Computed properties of CdTiBr6 (R-3)

This crystal was derived from CdOsF6 (R-3; itself a constructed crystal) by replacing F by Br, then replacing Os by Ti.

How was it computed?
We optimised the atoms and lattice with plane-wave r2SCAN in VASP, keeping the symmetry. We then ran the hybrid HSE06 (VASP) on the result. For comparison we relaxed it with PBEsol (GPAW).

Computing times, on virtual CPUs of a shared Intel Xeon server
Method | k-points | One run
r2SCAN (VASP) | 7×7×7 | not given
PBEsol (GPAW) | 7×7×7 | 98 s on 8 CPUs
HSE06 (VASP) | 4×4×4 | not given
One run is the wall time to compute the 8-atom cell from scratch, at fixed geometry with those k-points, plus any analysis of its bands, orbitals and charges, which differs between methods.

The formation energy's elemental references include the Br2 molecule. Optical values are for the mean permittivity over polarisations, from direct transitions, broadened by 0.1 eV or more, and lack excitons, local fields and phonons. They have a k-mesh of their own (10×10×10), which can leave them a few per cent off. The onset of absorption is not the band gap. In tests on known crystals, it was typically 23% too low in PBEsol and 8% too low in r2SCAN.

Where are the atoms?
The crystal is trigonal (R-3). Its primitive cell in fractional coordinates:
a, b, c = 7.107, 7.107, 7.107 Å; α, β, γ = 55.29°, 55.29°, 55.29°
Br 0.7298 0.1017 0.4301
Br 0.2702 0.8983 0.5699
Br 0.1017 0.4301 0.7298
Br 0.8983 0.5699 0.2702
Br 0.4301 0.7298 0.1017
Br 0.5699 0.2702 0.8983
Cd 0 0 0
Ti 0.5 0.5 0.5

Ti has 6 Br at 2.52 Å; Cd has 6 Br at 2.79 Å.

What does the calculation predict?
Band gap (eV): r2SCAN gives 1.45, HSE06 gives 2.13, PBEsol gives 1.13
Formation energy (eV/atom): r2SCAN gives −1.302, PBEsol gives −1.156
Volume per atom (Å³): r2SCAN gives 28.26, PBEsol gives 27.01
Onset of strong absorption (10 per μm), in eV: r2SCAN gives 1.78, PBEsol gives 1.50
Reflectance at 589 nm (%): r2SCAN gives 34.2, PBEsol gives 31.9
Refractive index at 589 nm: r2SCAN gives 2.89, PBEsol gives 2.32

In r2SCAN the gap is indirect; the valence edge is mainly Br p; the conduction edge is mainly Ti d.

What is known of its stability?
At 0 K, the machine-learned potential PET-OMAD-S finds no imaginary vibration in a supercell of 64 atoms.